Relaxed structures from a DFT study of these cases:
- a 2-atom W cluster on bare tetragonal W2N(001), of the β-Mo2N type
- a single W adatom on bare tetragonal W2N(001), of the β-Mo2N type
- a 3-atom W cluster on bare tetragonal W2N(001), of the β-Mo2N type
- a 4-atom W cluster on bare tetragonal W2N(001), of the β-Mo2N type
- a 5-atom W cluster on bare tetragonal W2N(001), of the β-Mo2N type
- a 6-atom W cluster on bare tetragonal W2N(001), of the β-Mo2N type

They can include metastable forms and reference structures, such as a clean host or a free molecule. Learned potentials proposed many of the starting structures, and made any amorphous part.

A slab (N32W70, net moment 0.8 μB), relaxed in r2SCAN+rVV10 with the first 48 atoms held:
102
Lattice="12.1025 0 0 0 12.1025 0 0 0 24.8" pbc="T T F"
W 3.026 0 2
W 9.077 0 2
W 0 3.026 2
W 6.051 3.026 2
W 3.026 6.051 2
W 9.077 6.051 2
W 0 9.077 2
W 6.051 9.077 2
N 4.538 1.513 2.143
N 10.59 1.513 2.143
N 1.513 4.538 2.143
N 7.564 4.538 2.143
N 4.538 7.564 2.143
N 10.59 7.564 2.143
N 1.513 10.59 2.143
N 7.564 10.59 2.143
W 0 0 2.286
W 6.051 0 2.286
W 3.026 3.026 2.286
W 9.077 3.026 2.286
W 0 6.051 2.286
W 6.051 6.051 2.286
W 3.026 9.077 2.286
W 9.077 9.077 2.286
W 1.513 1.513 3.96
W 7.564 1.513 3.96
W 4.538 4.538 3.96
W 10.59 4.538 3.96
W 1.513 7.564 3.96
W 7.564 7.564 3.96
W 4.538 10.59 3.96
W 10.59 10.59 3.96
N 3.026 0 4.103
N 9.077 0 4.103
N 0 3.026 4.103
N 6.051 3.026 4.103
N 3.026 6.051 4.103
N 9.077 6.051 4.103
N 0 9.077 4.103
N 6.051 9.077 4.103
W 4.538 1.513 4.246
W 10.59 1.513 4.246
W 1.513 4.538 4.246
W 7.564 4.538 4.246
W 4.538 7.564 4.246
W 10.59 7.564 4.246
W 1.513 10.59 4.246
W 7.564 10.59 4.246
W 12.07 0.04 5.871
W 3.059 9.037 5.867
N 7.578 1.518 6.038
W 6.088 5.989 6.044
N 7.55 7.559 6.037
N 1.509 1.487 6.128
W 3.082 3.054 6.089
W 9.042 3.092 6.051
N 4.55 4.537 6.071
N 10.58 4.542 6.068
W 12.05 6.026 6.076
N 1.514 7.589 6.115
W 9.055 9.081 6.128
N 4.549 10.583 6.069
N 10.576 10.595 6.07
W 6.073 12.096 6.126
W 3.18 0.12 6.309
W 0.012 3.017 6.339
W 6.117 3.068 6.325
W 9.011 6.013 6.328
W 3.004 6.054 6.327
W 11.948 8.956 6.296
W 6.144 9.178 6.307
W 8.983 12.001 6.306
N 3.177 9.19 7.897
W 1.5 10.579 7.913
N 11.934 11.979 7.897
W 7.58 1.517 8.035
W 10.602 1.508 8.04
W 7.56 4.538 7.988
W 4.514 7.561 8.042
W 7.545 7.565 8.034
W 7.566 10.591 8.013
W 4.584 1.482 8.088
W 10.622 4.382 8.121
W 1.508 4.554 8.15
W 4.498 4.7 8.122
W 10.556 7.591 8.082
W 10.556 10.409 8.145
W 4.576 10.757 8.143
W 1.782 1.728 8.21
N 6.124 6.055 8.247
W 1.272 7.378 8.206
N 9.001 3.028 8.255
N 3.217 3.114 8.279
N 11.93 5.978 8.257
N 6.181 0.033 8.4
N 8.949 9.037 8.402
W 12.099 2.672 9.693
W 3.035 6.434 9.727
W 2.716 11.872 9.74
W 0.316 9.322 9.771
W 0.191 0.004 9.867
W 2.843 9.084 9.877

A slab (N32W70), relaxed in RPBE with the first 48 atoms held:
102
Lattice="12.1025 0 0 0 12.1025 0 0 0 24.8" pbc="T T F"
W 3.026 0 2
W 9.077 0 2
W 0 3.026 2
W 6.051 3.026 2
W 3.026 6.051 2
W 9.077 6.051 2
W 0 9.077 2
W 6.051 9.077 2
N 4.538 1.513 2.143
N 10.59 1.513 2.143
N 1.513 4.538 2.143
N 7.564 4.538 2.143
N 4.538 7.564 2.143
N 10.59 7.564 2.143
N 1.513 10.59 2.143
N 7.564 10.59 2.143
W 0 0 2.286
W 6.051 0 2.286
W 3.026 3.026 2.286
W 9.077 3.026 2.286
W 0 6.051 2.286
W 6.051 6.051 2.286
W 3.026 9.077 2.286
W 9.077 9.077 2.286
W 1.513 1.513 3.96
W 7.564 1.513 3.96
W 4.538 4.538 3.96
W 10.59 4.538 3.96
W 1.513 7.564 3.96
W 7.564 7.564 3.96
W 4.538 10.59 3.96
W 10.59 10.59 3.96
N 3.026 0 4.103
N 9.077 0 4.103
N 0 3.026 4.103
N 6.051 3.026 4.103
N 3.026 6.051 4.103
N 9.077 6.051 4.103
N 0 9.077 4.103
N 6.051 9.077 4.103
W 4.538 1.513 4.246
W 10.59 1.513 4.246
W 1.513 4.538 4.246
W 7.564 4.538 4.246
W 4.538 7.564 4.246
W 10.59 7.564 4.246
W 1.513 10.59 4.246
W 7.564 10.59 4.246
W 12.08 0.032 5.947
W 3.049 9.044 5.946
N 1.525 1.493 6.147
N 7.568 1.518 6.098
W 9.055 3.075 6.139
N 4.552 4.537 6.121
N 10.577 4.54 6.121
W 6.074 6.003 6.137
W 12.061 6.028 6.15
N 1.501 7.583 6.145
N 7.56 7.559 6.097
N 4.54 10.575 6.13
N 10.587 10.604 6.131
W 3.068 3.05 6.155
W 9.063 9.081 6.205
W 6.064 12.098 6.204
W 3.168 0.108 6.374
W 0.02 3.031 6.359
W 6.098 3.057 6.4
W 3.004 6.044 6.359
W 9.03 6.02 6.401
W 11.959 8.968 6.37
W 6.123 9.149 6.373
W 9.004 12.03 6.373
N 3.113 9.134 8.034
N 12.009 12.04 8.034
W 7.571 1.507 8.13
W 7.564 4.539 8.09
W 7.557 7.571 8.13
W 1.51 10.589 8.062
W 7.565 10.59 8.106
W 4.545 1.5 8.188
W 10.656 1.551 8.204
W 10.643 4.388 8.214
W 4.484 4.688 8.214
W 4.474 7.524 8.204
W 10.587 7.576 8.186
W 10.554 10.439 8.246
W 4.575 10.737 8.245
W 1.64 1.69 8.303
W 1.511 4.544 8.252
W 1.393 7.399 8.303
N 9.006 3.025 8.396
N 3.154 3.081 8.367
N 11.978 6 8.358
N 6.122 6.053 8.395
N 6.159 0.026 8.534
N 8.969 9.048 8.534
W 0.239 9.239 9.9
W 2.79 11.943 9.893
W 12.086 2.622 9.968
W 3.041 6.459 9.972
W 2.793 9.158 10.064
W 0.237 12.024 10.062

A slab (N32W70, net moment 1.1 μB), relaxed in r2SCAN+rVV10 with the first 48 atoms held:
102
Lattice="12.1025 0 0 0 12.1025 0 0 0 24.8" pbc="T T F"
W 3.026 0 2
W 9.077 0 2
W 0 3.026 2
W 6.051 3.026 2
W 3.026 6.051 2
W 9.077 6.051 2
W 0 9.077 2
W 6.051 9.077 2
N 4.538 1.513 2.143
N 10.59 1.513 2.143
N 1.513 4.538 2.143
N 7.564 4.538 2.143
N 4.538 7.564 2.143
N 10.59 7.564 2.143
N 1.513 10.59 2.143
N 7.564 10.59 2.143
W 0 0 2.286
W 6.051 0 2.286
W 3.026 3.026 2.286
W 9.077 3.026 2.286
W 0 6.051 2.286
W 6.051 6.051 2.286
W 3.026 9.077 2.286
W 9.077 9.077 2.286
W 1.513 1.513 3.96
W 7.564 1.513 3.96
W 4.538 4.538 3.96
W 10.59 4.538 3.96
W 1.513 7.564 3.96
W 7.564 7.564 3.96
W 4.538 10.59 3.96
W 10.59 10.59 3.96
N 3.026 0 4.103
N 9.077 0 4.103
N 0 3.026 4.103
N 6.051 3.026 4.103
N 3.026 6.051 4.103
N 9.077 6.051 4.103
N 0 9.077 4.103
N 6.051 9.077 4.103
W 4.538 1.513 4.246
W 10.59 1.513 4.246
W 1.513 4.538 4.246
W 7.564 4.538 4.246
W 4.538 7.564 4.246
W 10.59 7.564 4.246
W 1.513 10.59 4.246
W 7.564 10.59 4.246
W 6.089 5.998 5.947
W 2.99 9.109 5.879
N 10.591 10.596 6.048
W 6.076 0.021 6.078
W 12.062 0.074 6.057
N 1.497 1.52 6.069
N 7.57 1.508 6.052
W 2.995 3.006 6.103
W 9.096 3.014 6.095
N 4.531 4.534 6.063
N 10.587 4.535 6.055
W 12.092 6.047 6.137
N 7.556 7.541 6.082
N 1.507 7.555 6.079
W 9.098 9.058 6.107
N 4.537 10.559 6.129
W 3.045 0.016 6.324
W 9.147 0.06 6.329
W 6.06 3.04 6.315
W 2.889 5.907 6.292
W 9.094 6.058 6.34
W 12.023 8.974 6.3
W 12.055 3.003 6.351
W 6.21 9.18 6.374
W 4.482 7.494 7.918
N 2.858 8.94 7.899
W 10.586 1.51 7.996
W 7.604 1.629 8.05
W 7.565 4.532 7.993
N 6.083 5.989 8.009
W 10.625 7.567 8.004
W 10.651 10.551 8.046
W 1.584 1.39 8.13
W 4.509 1.556 8.051
W 4.418 4.503 8.137
W 10.551 4.521 8.054
W 1.549 4.561 8.089
W 1.555 10.608 8.058
W 7.611 10.583 8.096
N 12.029 0.037 8.241
W 1.456 7.393 8.179
W 7.672 7.702 8.153
W 4.765 10.905 8.199
N 6.232 0.161 8.291
N 2.966 2.991 8.31
N 9.111 3.046 8.385
N 11.984 5.97 8.392
N 9.196 9.101 8.364
W 5.862 9.001 9.672
W 2.973 11.741 9.737
W 3.322 6.307 9.901
W 3.263 9.044 9.887
W 5.83 6.39 10.031
W 4.574 7.793 11.632

A slab (N32W70), relaxed in RPBE with the first 48 atoms held:
102
Lattice="12.1025 0 0 0 12.1025 0 0 0 24.8" pbc="T T F"
W 3.026 0 2
W 9.077 0 2
W 0 3.026 2
W 6.051 3.026 2
W 3.026 6.051 2
W 9.077 6.051 2
W 0 9.077 2
W 6.051 9.077 2
N 4.538 1.513 2.143
N 10.59 1.513 2.143
N 1.513 4.538 2.143
N 7.564 4.538 2.143
N 4.538 7.564 2.143
N 10.59 7.564 2.143
N 1.513 10.59 2.143
N 7.564 10.59 2.143
W 0 0 2.286
W 6.051 0 2.286
W 3.026 3.026 2.286
W 9.077 3.026 2.286
W 0 6.051 2.286
W 6.051 6.051 2.286
W 3.026 9.077 2.286
W 9.077 9.077 2.286
W 1.513 1.513 3.96
W 7.564 1.513 3.96
W 4.538 4.538 3.96
W 10.59 4.538 3.96
W 1.513 7.564 3.96
W 7.564 7.564 3.96
W 4.538 10.59 3.96
W 10.59 10.59 3.96
N 3.026 0 4.103
N 9.077 0 4.103
N 0 3.026 4.103
N 6.051 3.026 4.103
N 3.026 6.051 4.103
N 9.077 6.051 4.103
N 0 9.077 4.103
N 6.051 9.077 4.103
W 4.538 1.513 4.246
W 10.59 1.513 4.246
W 1.513 4.538 4.246
W 7.564 4.538 4.246
W 4.538 7.564 4.246
W 10.59 7.564 4.246
W 1.513 10.59 4.246
W 7.564 10.59 4.246
W 3.002 9.1 5.949
W 12.071 0.062 6.145
N 1.499 1.516 6.122
N 7.567 1.515 6.104
N 4.526 4.534 6.114
N 10.589 4.54 6.111
W 6.081 6.006 6.067
N 7.56 7.549 6.124
N 1.511 7.565 6.14
N 10.589 10.596 6.102
W 6.058 0.021 6.162
W 3.003 3.003 6.178
W 9.082 3.025 6.151
W 12.092 6.052 6.215
W 9.087 9.063 6.186
N 4.538 10.571 6.171
W 3.057 0.027 6.363
W 9.128 0.043 6.391
W 6.057 3.035 6.388
W 12.064 3.004 6.415
W 2.907 5.937 6.363
W 9.086 6.057 6.408
W 12.03 8.993 6.367
W 6.179 9.17 6.407
N 2.909 8.989 8.019
W 4.498 1.517 8.149
W 10.577 1.514 8.093
W 7.594 1.593 8.139
W 7.583 4.502 8.106
W 10.556 4.513 8.146
W 4.505 7.533 8.066
W 10.611 7.567 8.103
W 10.631 10.559 8.132
W 1.576 1.398 8.22
W 4.436 4.51 8.23
W 1.559 4.568 8.195
N 6.118 5.993 8.169
W 7.604 7.693 8.24
W 1.569 10.635 8.196
W 7.573 10.561 8.193
W 1.458 7.417 8.283
W 4.681 10.829 8.325
N 12.02 0.035 8.383
N 6.181 0.118 8.4
N 2.984 2.989 8.422
N 9.103 3.025 8.533
N 11.989 5.981 8.512
N 9.173 9.091 8.482
W 5.842 8.977 9.929
W 3.281 6.269 10.048
W 2.949 11.7 9.966
W 3.206 9.026 10.082
W 5.799 6.346 10.208
W 4.502 7.745 11.851
